Relaxed point defects in BaMg3Sn9 (C2/m)

Each is one defect in a periodic cell, named by the atoms that it adds and removes. Nearby atoms may have rearranged, and its site needn't be the most stable one. Unless it was free, the lattice is the bulk crystal's, which may come from another functional.

One Ba vacancy (Ba3Mg12Sn36), relaxed in r2SCAN:
51
Lattice="-12.3507 0 -0.3624 7.1592 -7.7763 7.6461 7.1592 7.7763 7.6461" pbc="T T T"
Ba -5.967 -0.152 0.25
Sn 0.037 -0.898 1.158
Sn -3.022 -1.733 1.57
Sn -6.743 2.661 2.372
Sn -7.154 -0.77 3.721
Mg 2.221 -0.14 3.691
Mg -3.609 0.163 3.787
Sn -0.706 -0.852 4.069
Sn -1.33 2.265 4.198
Sn -1.802 -3.417 4.85
Sn 3.16 -2.735 5.087
Sn 1.477 5.216 5.151
Sn 1.586 2.192 5.346
Sn 4.541 3.057 5.392
Sn 0.401 -5.248 5.522
Sn -5.192 -1.28 5.817
Sn -5.204 1.821 5.871
Sn 4.226 6.213 6.074
Sn -2.033 -6.744 6.442
Sn 0.921 -1.251 6.564
Mg -3.963 -3.985 6.822
Mg -3.48 4.033 6.917
Mg 5.282 -3.705 7.219
Mg -0.47 3.741 7.217
Ba -2.365 0.229 7.365
Mg 2.169 -3.997 7.559
Mg -0.854 -3.424 7.724
Mg 5.933 4.368 7.685
Mg 2.681 3.767 7.766
Ba 4.19 0.162 7.864
Sn 0.92 1.313 8.153
Sn -2.174 6.44 8.348
Sn 6.795 -5.773 9.011
Sn 6.76 -1.85 9.067
Sn 3.828 -5.786 9.191
Sn -2.513 -5.517 9.164
Sn 7.27 2.312 9.243
Sn -2.891 -2.465 9.656
Sn -2.272 3.5 9.725
Sn 1.198 -2.193 9.791
Sn 0.75 4.481 9.949
Sn 4.466 3.112 10.049
Sn 4.042 -2.99 10.141
Mg 0.193 0.277 10.847
Mg 6.395 0.222 11.205
Sn 9.358 0.828 11.375
Sn 3.372 0.592 11.767
Sn 1.39 2.736 12.212
Sn 2.137 -1.939 12.7
Sn 5.508 -2.151 12.833
Sn 11.202 1.492 13.648

One Mg vacancy (Ba4Mg11Sn36), relaxed in r2SCAN:
51
Lattice="-12.3507 0 -0.3624 7.1592 -7.7763 7.6461 7.1592 7.7763 7.6461" pbc="T T T"
Ba -6.037 0.047 0.345
Sn -10.081 -2.012 1.692
Mg -3.315 -0.298 3.639
Mg 3.091 0.128 3.753
Sn -0.669 1.08 3.851
Sn -6.445 -0.271 4.006
Sn -4.918 -4.893 4.677
Sn -5.455 4.878 4.736
Sn 3.731 2.897 4.853
Sn -1.484 -2.465 4.973
Sn -1.973 3.415 4.965
Sn 4.087 -3.066 5.071
Sn 1.138 -5.15 5.325
Sn 0.132 5.472 5.296
Sn -2.015 -5.393 5.423
Sn -4.806 1.396 5.796
Sn -4.761 -1.906 5.894
Sn 1.295 -1.786 5.919
Sn 1.336 1.295 5.916
Sn 4.068 5.986 5.925
Sn 3.998 -6.115 6.127
Mg -3.883 3.988 7.107
Mg 2.089 4.054 7.106
Mg 5.368 3.439 7.28
Mg 5.759 -4.006 7.497
Mg 2.604 -3.841 7.644
Ba 4.251 -0.282 7.638
Mg -0.605 -3.804 7.652
Ba -2.042 -0.02 7.743
Ba 6.757 7.659 7.712
Mg -0.901 4.158 7.811
Sn -2.147 -6.257 8.293
Sn 0.805 1.888 8.768
Sn 3.91 5.6 8.987
Sn 1.089 -1.765 9.058
Sn 7.004 1.726 9.132
Sn 4.003 -5.892 9.216
Sn 7.166 -1.954 9.308
Sn 7.697 -4.985 9.462
Sn 3.595 2.593 9.64
Sn -2.462 -3.101 9.938
Sn 6.683 4.632 9.922
Sn 1.079 -4.752 10.14
Sn 4.257 -2.951 10.145
Sn 1.022 4.757 10.112
Sn 9.659 2.81 10.365
Mg 0.252 0.235 11.165
Mg 6.258 0.119 11.45
Sn 3.193 -0.355 11.49
Sn 9.389 -0.282 11.753
Sn 4.862 -0.92 14.12

One Sn vacancy (Ba4Mg12Sn35), relaxed in r2SCAN:
51
Lattice="-12.3507 0 -0.3624 7.1592 -7.7763 7.6461 7.1592 7.7763 7.6461" pbc="T T T"
Ba -0.378 0.158 0.465
Sn -3.22 2.423 2.275
Mg -3.274 -0.334 3.531
Mg 2.635 -0.025 3.722
Sn -6.762 0.617 3.74
Sn -0.547 0.673 4.147
Sn -7.542 -2.575 4.652
Sn -1.454 -2.588 5.031
Sn 3.432 2.547 5.027
Sn -2.737 2.409 5.133
Sn 1.705 -5.073 5.173
Sn -1.437 -5.573 5.397
Sn -4.641 -2.131 5.464
Sn 1.526 -2.096 5.559
Sn 4.622 -5.694 5.783
Sn -4.972 0.803 6.012
Sn 1.192 1.028 6.443
Sn -2.166 6.77 6.434
Mg -4.326 4.088 6.934
Mg 1.819 4.136 6.953
Mg -1.293 3.925 7.133
Mg -3.364 -4.092 7.233
Mg 4.981 3.625 7.242
Mg -0.35 -3.824 7.642
Mg 6.014 -3.844 7.607
Ba 4.321 -0.191 7.632
Mg 2.972 -3.694 7.672
Ba -2.083 -0.29 7.793
Ba 1.394 -7.327 7.857
Sn -2.003 -6.497 8.269
Sn 1.232 -1.493 8.578
Sn 0.23 2.31 9.033
Sn 3.423 5.587 9.011
Sn 6.637 1.909 9.144
Sn -3.037 5.605 9.139
Sn 0.107 5.274 9.435
Sn -2.982 2.698 9.596
Sn 3.157 2.671 9.568
Sn 6.271 4.788 9.838
Sn -2.296 -3.396 10.046
Sn 7.455 -4.781 10.062
Sn 1.054 -4.421 10.105
Sn 5.052 -2.595 10.083
Mg 0.423 0.154 10.965
Mg 6.406 -0.022 11.28
Sn 9.365 -0.772 11.644
Sn 3.277 -0.614 11.679
Sn 7.14 -2.708 12.377
Sn 1.253 -2.634 12.383
Sn 2.592 2.356 12.393
Sn 11.28 -1.074 13.78
